Relaxed surfaces of Pd2Cu5 (C2/c)

Miller indices refer to the conventional cell with roughly a = 11.8 Å, b = 4.5 Å, c = 6.8 Å, beta = 92.6°. A slab's termination, or an adsorbate's site, needn't be the most stable one. Unless it was free, the lattice is the bulk crystal's, which may come from another functional.

A (201) slab (20 Cu and 8 Pd atoms), relaxed in r2SCAN:
28
Lattice="4.4495 0 0 -2.2248 9.17 0 0 0 20.8248" pbc="T T F"
Cu 3.018 1.269 7.211
Pd 0.822 2.578 7.154
Cu 3 3.976 7.227
Pd 0.763 5.32 7.2
Cu 0.747 7.883 7.222
Cu -1.471 6.613 7.28
Cu -1.422 9.135 7.272
Cu 1.456 1.332 9.328
Cu -0.757 5.267 9.319
Cu -0.768 7.806 9.324
Pd 1.428 9.113 9.324
Pd 3.673 2.681 9.356
Cu 1.467 3.99 9.356
Cu 1.452 6.51 9.367
Pd 0.797 0.057 11.5
Cu 2.993 1.364 11.5
Cu 0.772 2.66 11.458
Cu 2.982 3.903 11.506
Cu 0.758 5.18 11.469
Pd -1.448 6.489 11.469
Cu 0.769 7.838 11.496
Cu 3.695 2.557 13.545
Cu 3.646 0.035 13.553
Cu 1.478 1.287 13.603
Pd 1.462 3.85 13.625
Cu -0.775 5.194 13.598
Cu -0.794 7.901 13.614
Pd 1.403 6.592 13.671

A (201) slab with H added as an adsorbate (40 Cu, 1 H and 16 Pd atoms), relaxed in r2SCAN with the first 28 atoms held:
57
Lattice="8.899 0 0 -2.2248 9.17 0 0 0 20.8248" pbc="T T F"
Pd 0.822 2.578 5.904
Pd 5.272 2.578 5.904
Pd 0.763 5.32 5.95
Pd 5.212 5.32 5.95
Cu 3.018 1.269 5.961
Cu 7.468 1.269 5.961
Cu 3 3.976 5.977
Cu 7.449 3.976 5.977
Cu -1.471 6.613 6.03
Cu 2.979 6.613 6.03
Cu 0.747 7.883 5.972
Cu 5.196 7.883 5.972
Cu -1.422 9.135 6.022
Cu 3.028 9.135 6.022
Cu 1.456 1.332 8.078
Cu 5.905 1.332 8.078
Pd 3.673 2.681 8.106
Pd 8.122 2.681 8.106
Cu 1.467 3.99 8.106
Cu 5.916 3.99 8.106
Cu -0.757 5.267 8.069
Cu 3.693 5.267 8.069
Cu 1.452 6.51 8.117
Cu 5.902 6.51 8.117
Cu -0.768 7.806 8.074
Cu 3.681 7.806 8.074
Pd 1.428 9.113 8.074
Pd 5.877 9.113 8.074
Cu 7.452 1.364 10.247
Cu 0.783 2.659 10.201
Cu 5.233 2.661 10.205
Cu 2.99 3.906 10.246
Cu 0.767 5.183 10.217
Cu 5.22 5.181 10.217
Pd -1.436 6.496 10.22
Pd 3.012 6.487 10.222
Cu 0.783 7.829 10.24
Cu 5.226 7.84 10.245
Pd 0.809 0.053 10.251
Pd 5.249 0.058 10.253
Cu 3.004 1.358 10.252
Cu 7.442 3.909 10.253
Cu 3.655 0.039 12.338
Cu 8.103 0.034 12.295
Cu 1.47 1.308 12.343
Cu 5.938 1.294 12.345
Cu 3.707 2.559 12.284
Cu 8.154 2.561 12.29
Cu -0.764 5.188 12.343
Cu 3.688 5.187 12.342
Pd 1.477 3.86 12.362
Pd 5.922 3.855 12.379
Pd 5.861 6.591 12.417
Cu -0.786 7.912 12.409
Cu 3.677 7.903 12.364
Pd 1.42 6.588 12.472
H 0.701 7.965 13.323

A (201) slab with H added as an adsorbate (40 Cu, 1 H and 16 Pd atoms), relaxed in r2SCAN with the first 28 atoms held:
57
Lattice="8.899 0 0 -2.2248 9.17 0 0 0 20.8248" pbc="T T F"
Pd 0.822 2.578 5.904
Pd 5.272 2.578 5.904
Pd 0.763 5.32 5.95
Pd 5.212 5.32 5.95
Cu 3.018 1.269 5.961
Cu 7.468 1.269 5.961
Cu 3 3.976 5.977
Cu 7.449 3.976 5.977
Cu -1.471 6.613 6.03
Cu 2.979 6.613 6.03
Cu 0.747 7.883 5.972
Cu 5.196 7.883 5.972
Cu -1.422 9.135 6.022
Cu 3.028 9.135 6.022
Cu 1.456 1.332 8.078
Cu 5.905 1.332 8.078
Pd 3.673 2.681 8.106
Pd 8.122 2.681 8.106
Cu 1.467 3.99 8.106
Cu 5.916 3.99 8.106
Cu -0.757 5.267 8.069
Cu 3.693 5.267 8.069
Cu 1.452 6.51 8.117
Cu 5.902 6.51 8.117
Cu -0.768 7.806 8.074
Cu 3.681 7.806 8.074
Pd 1.428 9.113 8.074
Pd 5.877 9.113 8.074
Pd 0.81 0.049 10.245
Pd 5.257 0.056 10.248
Cu 3.002 1.372 10.247
Cu 7.456 1.365 10.246
Cu 0.787 2.656 10.207
Cu 5.237 2.661 10.203
Cu 0.777 5.179 10.22
Cu 5.218 5.181 10.219
Pd -1.434 6.483 10.222
Pd 3.014 6.495 10.217
Cu 0.782 7.84 10.248
Cu 5.233 7.836 10.246
Cu 2.994 3.906 10.258
Cu 7.449 3.907 10.26
Cu 3.663 0.036 12.298
Cu 8.108 0.032 12.302
Cu 1.494 1.28 12.345
Cu 8.15 2.544 12.29
Cu 3.705 2.55 12.289
Cu 3.687 5.194 12.349
Cu 5.939 1.288 12.352
Pd 1.472 3.837 12.42
Pd 5.917 3.85 12.37
Cu -0.774 5.204 12.394
Pd 5.857 6.592 12.421
Cu -0.788 7.909 12.365
Cu 3.668 7.911 12.361
Pd 1.419 6.604 12.46
H 0.715 5.206 13.323

A (201) slab with H added as an adsorbate (40 Cu, 1 H and 16 Pd atoms), relaxed in r2SCAN with the first 28 atoms held:
57
Lattice="8.899 0 0 -2.2248 9.17 0 0 0 20.8248" pbc="T T F"
Pd 0.822 2.578 5.904
Pd 5.272 2.578 5.904
Pd 0.763 5.32 5.95
Pd 5.212 5.32 5.95
Cu 3.018 1.269 5.961
Cu 7.468 1.269 5.961
Cu 3 3.976 5.977
Cu 7.449 3.976 5.977
Cu -1.471 6.613 6.03
Cu 2.979 6.613 6.03
Cu 0.747 7.883 5.972
Cu 5.196 7.883 5.972
Cu -1.422 9.135 6.022
Cu 3.028 9.135 6.022
Cu 1.456 1.332 8.078
Cu 5.905 1.332 8.078
Pd 3.673 2.681 8.106
Pd 8.122 2.681 8.106
Cu 1.467 3.99 8.106
Cu 5.916 3.99 8.106
Cu -0.757 5.267 8.069
Cu 3.693 5.267 8.069
Cu 1.452 6.51 8.117
Cu 5.902 6.51 8.117
Cu -0.768 7.806 8.074
Cu 3.681 7.806 8.074
Pd 1.428 9.113 8.074
Pd 5.877 9.113 8.074
Pd 0.806 0.056 10.242
Pd 5.253 0.058 10.249
Cu 2.998 1.376 10.245
Cu 7.449 1.365 10.245
Cu 0.778 2.66 10.21
Cu 5.232 2.665 10.207
Cu 0.771 5.18 10.224
Cu 5.214 5.183 10.232
Pd -1.434 6.489 10.217
Pd 3.01 6.492 10.217
Cu 0.779 7.844 10.249
Cu 5.228 7.838 10.247
Cu 2.992 3.909 10.256
Cu 7.446 3.908 10.255
Cu 3.656 0.045 12.296
Cu 8.109 0.038 12.303
Cu 1.487 1.284 12.345
Cu 3.72 2.55 12.289
Cu 8.157 2.552 12.286
Cu 5.943 1.293 12.352
Pd 1.473 3.837 12.411
Pd 5.929 3.854 12.375
Cu -0.761 5.2 12.351
Cu 3.701 5.207 12.389
Pd 5.875 6.598 12.423
Cu -0.782 7.913 12.36
Cu 3.68 7.92 12.36
Pd 1.415 6.619 12.46
H 2.186 5.234 13.285

A (201) slab with CO added as an adsorbate (1 C, 40 Cu, 1 O and 16 Pd atoms), relaxed in r2SCAN with the first 28 atoms held:
58
Lattice="8.899 0 0 -2.2248 9.17 0 0 0 20.8248" pbc="T T F"
Pd 0.822 2.578 5.904
Pd 5.272 2.578 5.904
Pd 0.763 5.32 5.95
Pd 5.212 5.32 5.95
Cu 3.018 1.269 5.961
Cu 7.468 1.269 5.961
Cu 3 3.976 5.977
Cu 7.449 3.976 5.977
Cu -1.471 6.613 6.03
Cu 2.979 6.613 6.03
Cu 0.747 7.883 5.972
Cu 5.196 7.883 5.972
Cu -1.422 9.135 6.022
Cu 3.028 9.135 6.022
Cu 1.456 1.332 8.078
Cu 5.905 1.332 8.078
Pd 3.673 2.681 8.106
Pd 8.122 2.681 8.106
Cu 1.467 3.99 8.106
Cu 5.916 3.99 8.106
Cu -0.757 5.267 8.069
Cu 3.693 5.267 8.069
Cu 1.452 6.51 8.117
Cu 5.902 6.51 8.117
Cu -0.768 7.806 8.074
Cu 3.681 7.806 8.074
Pd 1.428 9.113 8.074
Pd 5.877 9.113 8.074
Pd 0.827 0.055 10.236
Pd 5.273 0.058 10.246
Cu 3.022 1.376 10.245
Cu 7.471 1.368 10.244
Cu 0.809 2.667 10.215
Cu 5.256 2.665 10.198
Cu 0.795 5.181 10.206
Cu 5.244 5.187 10.22
Pd -1.41 6.487 10.226
Pd 3.023 6.497 10.226
Cu 5.252 7.836 10.246
Cu 3.009 3.913 10.261
Cu 7.475 3.913 10.261
Cu 0.797 7.84 10.254
Cu 3.68 0.042 12.296
Cu 8.127 0.037 12.296
Cu 1.512 1.299 12.335
Cu 5.956 1.294 12.346
Cu 8.17 2.541 12.28
Cu 3.727 2.559 12.281
Cu 3.729 5.195 12.339
Pd 5.943 3.854 12.367
Cu -0.748 5.218 12.4
Pd 5.882 6.601 12.424
Cu -0.769 7.935 12.359
Cu 3.695 7.917 12.358
Pd 1.493 3.864 12.468
Pd 1.448 6.606 12.506
C 0.75 5.233 13.865
O 0.674 5.194 15.028

A (201) slab with CO added as an adsorbate (1 C, 40 Cu, 1 O and 16 Pd atoms), relaxed in r2SCAN with the first 28 atoms held:
58
Lattice="8.899 0 0 -2.2248 9.17 0 0 0 20.8248" pbc="T T F"
Pd 0.822 2.578 5.904
Pd 5.272 2.578 5.904
Pd 0.763 5.32 5.95
Pd 5.212 5.32 5.95
Cu 3.018 1.269 5.961
Cu 7.468 1.269 5.961
Cu 3 3.976 5.977
Cu 7.449 3.976 5.977
Cu -1.471 6.613 6.03
Cu 2.979 6.613 6.03
Cu 0.747 7.883 5.972
Cu 5.196 7.883 5.972
Cu -1.422 9.135 6.022
Cu 3.028 9.135 6.022
Cu 1.456 1.332 8.078
Cu 5.905 1.332 8.078
Pd 3.673 2.681 8.106
Pd 8.122 2.681 8.106
Cu 1.467 3.99 8.106
Cu 5.916 3.99 8.106
Cu -0.757 5.267 8.069
Cu 3.693 5.267 8.069
Cu 1.452 6.51 8.117
Cu 5.902 6.51 8.117
Cu -0.768 7.806 8.074
Cu 3.681 7.806 8.074
Pd 1.428 9.113 8.074
Pd 5.877 9.113 8.074
Pd 0.828 0.056 10.236
Pd 5.271 0.058 10.243
Cu 3.02 1.376 10.242
Cu 7.471 1.364 10.245
Cu 0.806 2.667 10.222
Cu 5.255 2.666 10.203
Cu 0.791 5.179 10.215
Cu 5.236 5.185 10.231
Pd -1.409 6.493 10.214
Pd 3.028 6.496 10.216
Cu 5.251 7.839 10.248
Cu 3.01 3.911 10.26
Cu 7.468 3.909 10.255
Cu 0.803 7.837 10.258
Cu 3.677 0.033 12.293
Cu 8.136 0.039 12.299
Cu 1.511 1.297 12.336
Cu 5.964 1.292 12.345
Cu 3.738 2.541 12.279
Cu 8.173 2.558 12.279
Cu -0.757 5.203 12.337
Pd 5.937 3.853 12.375
Cu 3.713 5.209 12.395
Pd 5.889 6.599 12.421
Cu -0.759 7.915 12.355
Cu 3.704 7.928 12.354
Pd 1.491 3.86 12.481
Pd 1.446 6.598 12.519
C 2.002 5.238 13.924
O 2.168 5.213 15.075

A (201) slab with CO added as an adsorbate (1 C, 40 Cu, 1 O and 16 Pd atoms), relaxed in r2SCAN with the first 28 atoms held:
58
Lattice="8.899 0 0 -2.2248 9.17 0 0 0 20.8248" pbc="T T F"
Pd 0.822 2.578 5.904
Pd 5.272 2.578 5.904
Pd 0.763 5.32 5.95
Pd 5.212 5.32 5.95
Cu 3.018 1.269 5.961
Cu 7.468 1.269 5.961
Cu 3 3.976 5.977
Cu 7.449 3.976 5.977
Cu -1.471 6.613 6.03
Cu 2.979 6.613 6.03
Cu 0.747 7.883 5.972
Cu 5.196 7.883 5.972
Cu -1.422 9.135 6.022
Cu 3.028 9.135 6.022
Cu 1.456 1.332 8.078
Cu 5.905 1.332 8.078
Pd 3.673 2.681 8.106
Pd 8.122 2.681 8.106
Cu 1.467 3.99 8.106
Cu 5.916 3.99 8.106
Cu -0.757 5.267 8.069
Cu 3.693 5.267 8.069
Cu 1.452 6.51 8.117
Cu 5.902 6.51 8.117
Cu -0.768 7.806 8.074
Cu 3.681 7.806 8.074
Pd 1.428 9.113 8.074
Pd 5.877 9.113 8.074
Pd 0.839 0.055 10.24
Pd 5.276 0.057 10.24
Cu 3.026 1.374 10.248
Cu 7.477 1.365 10.246
Cu 0.802 2.668 10.2
Cu 5.254 2.667 10.198
Cu 3.013 3.918 10.247
Cu 0.789 5.192 10.223
Cu 5.233 5.19 10.215
Pd -1.414 6.493 10.214
Cu 5.247 7.834 10.245
Cu 7.465 3.911 10.253
Pd 3.004 6.497 10.25
Cu 0.803 7.829 10.26
Cu 8.139 0.036 12.292
Cu 3.686 0.059 12.288
Cu 1.509 1.292 12.341
Cu 5.97 1.296 12.339
Cu 3.737 2.563 12.287
Cu 8.18 2.557 12.287
Cu -0.739 5.188 12.331
Cu 3.724 5.178 12.345
Pd 1.502 3.841 12.366
Pd 5.949 3.853 12.37
Pd 5.884 6.59 12.419
Cu -0.767 7.911 12.358
Cu 3.716 7.928 12.36
Pd 1.462 6.609 12.572
C 1.219 6.633 14.447
O 1.099 6.651 15.581

A (201) slab (30 Cu and 12 Pd atoms), relaxed in r2SCAN:
42
Lattice="4.4495 0 0 -2.2248 9.17 0 0 0 25.1278" pbc="T T F"
Cu 3.013 1.27 7.217
Pd 0.816 2.581 7.157
Cu 2.997 3.976 7.227
Pd 0.762 5.322 7.193
Cu 0.748 7.887 7.225
Cu -1.471 6.615 7.277
Cu -1.424 9.138 7.273
Cu 1.459 1.332 9.335
Cu -0.758 5.268 9.309
Cu -0.764 7.813 9.319
Pd 1.435 9.12 9.333
Pd 3.669 2.68 9.362
Cu 1.467 3.989 9.351
Cu 1.454 6.515 9.362
Cu 0.772 5.187 11.439
Pd 0.809 0.056 11.522
Cu 2.999 1.364 11.531
Cu 0.777 2.645 11.451
Cu 2.999 3.908 11.514
Pd -1.422 6.499 11.46
Cu 0.779 7.856 11.495
Cu 3.675 0.016 13.614
Cu 3.676 2.561 13.597
Pd 1.416 3.869 13.606
Cu -0.779 5.238 13.633
Cu 1.448 1.279 13.676
Pd 1.422 6.596 13.667
Cu -0.772 7.908 13.689
Pd 3.005 1.245 15.766
Cu 0.766 2.593 15.792
Pd 3.015 3.974 15.794
Cu 0.764 5.281 15.809
Cu -1.454 6.579 15.766
Cu 0.758 7.827 15.819
Cu -1.467 9.106 15.777
Cu 3.661 2.655 17.911
Cu 1.424 3.956 17.854
Cu -0.748 5.208 17.902
Cu 1.471 6.479 17.85
Pd -0.762 7.773 17.934
Cu 1.453 9.118 17.9
Pd 1.409 1.344 17.97

A (010) slab (50 Cu and 20 Pd atoms), relaxed in r2SCAN:
70
Lattice="6.7845 0 0 0.6105 11.6319 0 0 0 23.8604" pbc="T T F"
Pd 0.946 4.963 7.243
Pd 3.057 6.669 7.243
Cu 1.696 0 7.263
Cu 3.718 1.707 7.284
Cu 5.687 3.366 7.346
Cu 5.1 8.266 7.346
Cu 7.069 9.925 7.284
Pd 6.125 0.893 7.723
Pd 4.662 10.739 7.723
Cu 1.372 2.503 7.811
Cu 3.35 4.102 7.765
Cu 5.394 5.816 7.75
Cu 0.653 7.53 7.765
Cu 2.631 9.129 7.811
Pd 2.725 0.874 9.446
Cu 4.77 2.462 9.438
Cu 6.782 4.109 9.418
Cu 2.001 5.816 9.399
Cu 4.005 7.523 9.418
Cu 6.018 9.17 9.438
Pd 1.278 10.758 9.446
Cu 5.088 0 9.979
Cu 0.326 1.723 10.012
Cu 2.323 3.336 10.04
Pd 4.363 4.93 9.981
Pd 6.424 6.702 9.981
Cu 1.679 8.296 10.04
Cu 3.677 9.909 10.012
Cu 1.696 0 11.638
Cu 3.725 1.725 11.623
Cu 5.718 3.341 11.615
Cu 5.069 8.291 11.615
Cu 7.063 9.907 11.623
Pd 0.971 4.944 11.653
Pd 3.031 6.688 11.653
Pd 6.118 0.872 12.207
Cu 1.372 2.475 12.246
Cu 3.365 4.091 12.237
Cu 5.394 5.816 12.222
Cu 0.638 7.541 12.237
Cu 2.631 9.157 12.246
Pd 4.669 10.76 12.207
Cu 4.766 2.48 13.821
Cu 6.764 4.093 13.848
Cu 4.023 7.539 13.848
Cu 6.021 9.151 13.821
Pd 2.727 0.886 13.88
Cu 2.001 5.816 13.881
Pd 1.276 10.746 13.88
Cu 0.308 1.707 14.442
Cu 2.32 3.354 14.422
Pd 4.365 4.942 14.414
Pd 6.422 6.69 14.414
Cu 1.683 8.278 14.422
Cu 3.695 9.925 14.442
Cu 5.088 0 14.462
Cu 5.718 3.313 16.05
Cu 5.07 8.319 16.05
Cu 1.696 0 16.11
Cu 3.74 1.714 16.095
Pd 0.964 4.923 16.137
Pd 3.038 6.709 16.137
Cu 7.048 9.918 16.095
Cu 1.403 2.45 16.514
Cu 2.6 9.182 16.514
Pd 6.144 0.853 16.617
Cu 3.372 4.109 16.576
Cu 5.394 5.816 16.597
Cu 0.631 7.523 16.576
Pd 4.643 10.778 16.617

A (31-2) slab (50 Cu and 20 Pd atoms), relaxed in r2SCAN:
70
Lattice="8.858 0 0 1.919 8.7791 0 0 0 24.2121" pbc="T T F"
Pd 1.969 7.473 7.201
Cu 4.353 1.231 7.34
Pd 6.549 5.059 7.314
Cu 8.552 8.754 7.284
Cu 2.114 2.504 7.391
Cu 8.784 3.813 7.436
Cu 4.275 6.291 7.351
Pd 8.802 1.295 7.919
Cu 6.56 2.511 7.942
Pd 4.249 3.764 7.866
Cu 2.025 5.004 7.945
Cu 8.645 6.33 7.943
Cu 6.376 7.541 7.946
Cu 2.244 0.014 7.963
Pd 5.559 0.573 9.442
Cu 3.252 1.834 9.46
Cu 1.03 3.121 9.499
Cu 7.614 4.35 9.527
Cu 5.428 5.659 9.535
Pd 3.185 6.896 9.539
Cu 9.756 8.139 9.465
Cu 1.081 0.611 10.218
Cu 7.755 1.889 10.235
Cu 3.195 4.372 10.202
Pd 9.728 5.634 10.201
Cu 7.494 6.863 10.193
Cu 5.282 8.183 10.204
Pd 5.448 3.153 10.271
Cu 4.476 1.209 11.727
Pd 2.197 2.438 11.682
Cu 8.756 3.69 11.688
Cu 6.551 4.993 11.73
Cu 4.294 6.182 11.755
Cu 2.084 7.505 11.792
Pd 8.709 8.728 11.758
Cu 4.141 8.716 12.42
Cu 8.869 1.26 12.457
Cu 6.613 2.449 12.483
Cu 4.408 3.752 12.525
Pd 2.109 5.004 12.53
Cu 8.688 6.232 12.485
Pd 6.374 7.493 12.454
Pd 7.716 4.289 13.942
Cu 5.669 0.579 14.019
Pd 3.435 1.807 14.011
Cu 1.111 3.069 14.01
Cu 5.408 5.553 13.977
Cu 3.224 6.83 13.994
Cu 9.8 8.038 14.008
Pd 1.121 0.546 14.673
Cu 7.735 1.783 14.678
Cu 5.55 3.092 14.685
Cu 3.275 4.321 14.713
Cu 5.327 8.082 14.747
Cu 9.912 5.607 14.752
Pd 7.605 6.869 14.77
Cu 2.062 7.428 16.249
Cu 4.519 1.112 16.27
Cu 2.281 2.437 16.267
Pd 8.915 3.678 16.346
Cu 6.604 4.931 16.27
Pd 4.362 6.146 16.294
Cu 8.707 8.68 16.266
Cu 4.379 3.629 16.776
Cu 2.192 4.938 16.821
Cu 8.888 1.151 16.861
Pd 6.614 2.383 16.898
Cu 8.81 6.21 16.872
Cu 6.531 7.466 16.928
Pd 4.256 8.748 17.011

A (51-1) slab (60 Cu and 24 Pd atoms), relaxed in r2SCAN:
84
Lattice="8.1134 0 0 -1.7577 10.8287 0 0 0 24.6954" pbc="T T F"
Pd 4.903 7.445 7.222
Pd 0.989 10.591 7.186
Cu 4.809 1.275 7.256
Cu 6.945 2.822 7.328
Cu 0.798 4.425 7.274
Cu 2.88 5.821 7.332
Cu -1.097 8.936 7.3
Pd 7.162 0.19 7.39
Cu 1.111 1.789 7.476
Cu 3.17 3.305 7.539
Pd 1.282 7.862 7.467
Cu 3.307 9.493 7.527
Cu 5.243 4.891 7.56
Cu -0.835 6.393 7.594
Cu 3.077 1.319 9.189
Pd 5.169 2.921 9.153
Cu 7.213 4.482 9.15
Cu 1.196 5.972 9.2
Cu 3.211 7.545 9.178
Cu 5.291 9.02 9.213
Pd -0.758 10.609 9.249
Pd 1.438 3.338 9.446
Pd 5.423 0.208 9.549
Cu 7.495 1.77 9.515
Cu 3.539 4.922 9.48
Cu 5.612 6.46 9.485
Cu -0.435 8.011 9.499
Cu 1.606 9.497 9.516
Cu 1.548 7.596 11.14
Cu 5.5 4.473 11.2
Pd -0.507 6.061 11.166
Cu 3.635 9.081 11.192
Cu 5.64 10.668 11.204
Cu 1.354 1.333 11.257
Pd 3.425 2.912 11.26
Pd 3.896 6.498 11.435
Cu 5.977 8.082 11.432
Cu 3.705 0.316 11.488
Pd -0.293 3.361 11.534
Cu 1.814 4.941 11.495
Cu -0.047 9.563 11.491
Cu 5.786 1.824 11.562
Cu 3.975 10.73 13.133
Cu 7.814 1.41 13.208
Cu 1.694 2.991 13.205
Cu -0.167 7.613 13.2
Pd 1.941 9.194 13.161
Cu 3.783 4.472 13.263
Pd 5.865 6.056 13.26
Cu 2.051 0.393 13.438
Pd 6.336 9.642 13.436
Cu 4.121 1.886 13.492
Cu 6.126 3.473 13.503
Pd 2.155 6.493 13.529
Cu 4.261 8.081 13.495
Cu 0.099 4.958 13.555
Pd 6.095 1.517 15.146
Cu 0.042 3.057 15.179
Cu 2.083 4.543 15.197
Cu 4.149 6.094 15.21
Cu 6.222 7.632 15.215
Pd 0.209 9.217 15.25
Cu 2.266 10.785 15.181
Pd 2.405 1.945 15.446
Cu 0.328 0.406 15.506
Cu 4.47 3.534 15.483
Cu 6.549 5.009 15.517
Cu 0.451 6.582 15.496
Cu 2.548 8.072 15.545
Pd 4.592 9.633 15.542
Cu 2.483 6.161 17.101
Cu 4.518 7.663 17.135
Cu 6.454 3.061 17.168
Pd 0.365 4.692 17.228
Cu 6.59 9.249 17.156
Cu 0.536 10.765 17.22
Pd 4.356 1.535 17.305
Cu 6.709 0.45 17.439
Cu 2.744 3.619 17.396
Cu 6.881 6.733 17.363
Cu 0.849 8.129 17.422
Cu 2.816 9.732 17.367
Pd 0.658 1.963 17.51
Pd 4.857 5.109 17.473

A (11-3) slab (60 Cu and 24 Pd atoms), relaxed in r2SCAN:
84
Lattice="6.2344 0 0 1.1388 14.08 0 0 0 24.6446" pbc="T T F"
Pd 0.455 1.254 7.181
Cu 5.048 3.221 7.238
Pd 3.394 5.279 7.156
Cu 3.232 13.275 7.244
Cu 1.749 7.234 7.269
Cu 6.407 9.305 7.27
Cu 4.743 11.26 7.306
Pd 3.907 8.801 7.422
Pd 6.809 12.787 7.376
Cu 4.069 0.773 7.471
Cu 2.493 2.828 7.505
Cu 0.882 4.809 7.539
Cu 5.568 6.849 7.549
Cu 2.278 10.84 7.491
Cu 4.87 12.969 9.133
Cu 2.075 0.844 9.169
Cu 0.539 2.875 9.16
Pd 5.139 4.909 9.195
Cu 3.483 6.9 9.159
Pd 1.81 8.934 9.165
Cu 6.421 10.928 9.159
Cu 5.786 0.389 9.422
Pd 4.118 2.375 9.448
Cu 2.493 4.43 9.448
Cu 0.928 6.461 9.484
Cu 5.518 8.441 9.504
Cu 3.979 10.453 9.5
Pd 2.358 12.454 9.484
Cu 2.14 2.517 11.141
Cu 3.685 0.466 11.154
Cu 0.511 4.473 11.198
Cu 5.194 6.519 11.185
Pd 3.552 8.545 11.224
Cu 1.898 10.545 11.175
Pd 6.447 12.583 11.165
Pd 2.553 6.019 11.443
Cu 5.595 10.106 11.441
Cu 1.272 0.042 11.481
Pd 5.886 2.004 11.474
Cu 4.212 4.034 11.467
Cu 0.901 8.052 11.459
Cu 3.96 12.072 11.491
Cu 5.413 0.105 13.178
Pd 3.74 2.134 13.171
Cu 2.119 4.096 13.164
Cu 0.57 6.147 13.153
Cu 5.17 8.112 13.203
Cu 3.628 10.166 13.185
Pd 1.977 12.2 13.202
Pd 0.978 9.673 13.421
Cu 4.018 13.746 13.447
Cu 1.251 1.621 13.504
Cu 5.94 3.673 13.49
Pd 4.317 5.636 13.48
Cu 2.631 7.673 13.47
Cu 5.57 11.699 13.459
Cu 6.785 7.766 15.145
Cu 5.246 9.778 15.141
Pd 5.508 1.764 15.196
Cu 3.839 3.75 15.222
Pd 2.172 5.765 15.161
Cu 3.602 11.758 15.161
Cu 2.037 13.788 15.197
Pd 5.625 13.309 15.45
Cu 2.852 1.264 15.484
Cu 1.316 3.294 15.476
Cu 5.894 5.25 15.511
Cu 4.343 7.291 15.486
Pd 2.72 9.285 15.48
Cu 1.047 11.319 15.485
Cu 0.898 1.311 17.14
Cu 5.196 11.37 17.096
Cu 3.648 13.409 17.106
Cu 5.557 3.365 17.174
Cu 2.252 7.379 17.154
Pd 6.857 9.417 17.222
Pd 3.955 5.431 17.268
Cu 6.021 6.959 17.338
Cu 4.577 0.917 17.407
Cu 1.298 4.943 17.401
Cu 4.357 8.913 17.374
Cu 2.781 10.985 17.375
Pd 2.936 2.885 17.463
Pd 1.135 12.94 17.488
